Relaxed structures: Si0.875Ge0.125/Si0.25Ge0.75 on Si0.75Ge0.25(001)

Each layer is strained to the substrate's lattice, and an alloy is one quasirandom cell.

A superlattice of the two layers (Ge43Si53), relaxed in r2SCAN:
96
Lattice="7.7584 0 0 0 7.7584 0 0 0 33.2945" pbc="T T T"
Si 3.885 0.017 0.704
Si 3.886 3.859 0.7
Si 7.751 3.887 0.709
Si 7.753 7.751 0.715
Si 1.94 3.886 2.034
Si 1.942 7.751 2.043
Si 5.817 0 2.057
Si 5.819 3.878 2.057
Si 1.916 1.944 3.365
Si 5.842 1.939 3.393
Si 1.942 5.813 3.397
Si 5.817 5.819 3.408
Si 0.012 1.944 4.744
Ge 3.868 1.943 4.747
Si 0.005 5.813 4.744
Si 3.875 5.814 4.756
Si 0.006 3.881 6.1
Si 3.874 3.899 6.13
Si 3.849 7.738 6.108
Si 0.03 7.756 6.078
Ge 5.827 0.018 7.445
Si 5.827 3.862 7.448
Si 1.932 3.886 7.47
Si 1.931 7.752 7.468
Si 1.916 1.941 8.803
Si 5.843 1.964 8.824
Si 1.936 5.818 8.83
Ge 5.822 5.792 8.853
Si 0.006 1.945 10.182
Ge 3.874 1.945 10.185
Si 0.03 5.816 10.206
Si 3.848 5.815 10.208
Si 0.005 0.001 11.532
Si 0.011 3.88 11.541
Si 3.869 3.9 11.57
Si 3.874 7.739 11.56
Si 1.931 -0.001 12.897
Si 1.93 3.881 12.909
Si 5.828 3.888 12.886
Si 5.827 7.751 12.883
Si 1.913 1.937 14.238
Si 5.845 1.939 14.211
Si 5.829 5.821 14.243
Si 1.929 5.823 14.253
Ge 3.889 1.938 15.586
Si 7.747 1.936 15.587
Si 3.882 5.821 15.58
Si 7.755 5.823 15.6
Ge 7.749 0.005 16.993
Ge 3.886 3.909 16.998
Ge 7.751 3.875 16.977
Ge 3.888 7.729 17.004
Ge 1.938 0.006 18.433
Ge 1.932 3.875 18.422
Ge 5.826 3.904 18.447
Ge 5.82 7.735 18.467
Ge 1.961 1.945 19.883
Ge 5.797 1.951 19.884
Ge 1.929 5.815 19.852
Si 5.828 5.809 19.862
Ge 7.757 1.944 21.321
Si 3.88 1.971 21.288
Ge 3.901 5.785 21.254
Ge 7.735 5.813 21.288
Ge 3.887 0.017 22.646
Si 0.016 3.892 22.702
Si 3.862 3.864 22.671
Si 7.749 7.745 22.681
Si 1.947 3.886 24.038
Ge 5.81 3.907 24.066
Ge 5.836 7.728 24.089
Ge 1.921 7.752 24.059
Ge 5.822 1.944 25.484
Ge 1.936 1.972 25.461
Ge 1.967 5.787 25.48
Si 5.794 5.812 25.502
Ge 0.001 1.949 26.916
Ge 3.879 1.944 26.908
Si 3.901 5.813 26.879
Ge 7.736 5.809 26.887
Ge 3.889 3.915 28.315
Ge 3.884 7.722 28.303
Ge 7.756 7.752 28.338
Ge 7.751 3.885 28.352
Ge 1.951 3.884 29.761
Ge 5.81 3.906 29.792
Ge 5.808 7.733 29.781
Ge 1.952 7.755 29.758
Ge 1.977 1.939 31.206
Ge 5.783 1.938 31.212
Ge 1.943 5.821 31.196
Si 5.815 5.822 31.194
Ge 0 1.937 32.626
Si 3.88 1.939 32.638
Ge 3.908 5.818 32.616
Ge 7.73 5.821 32.607
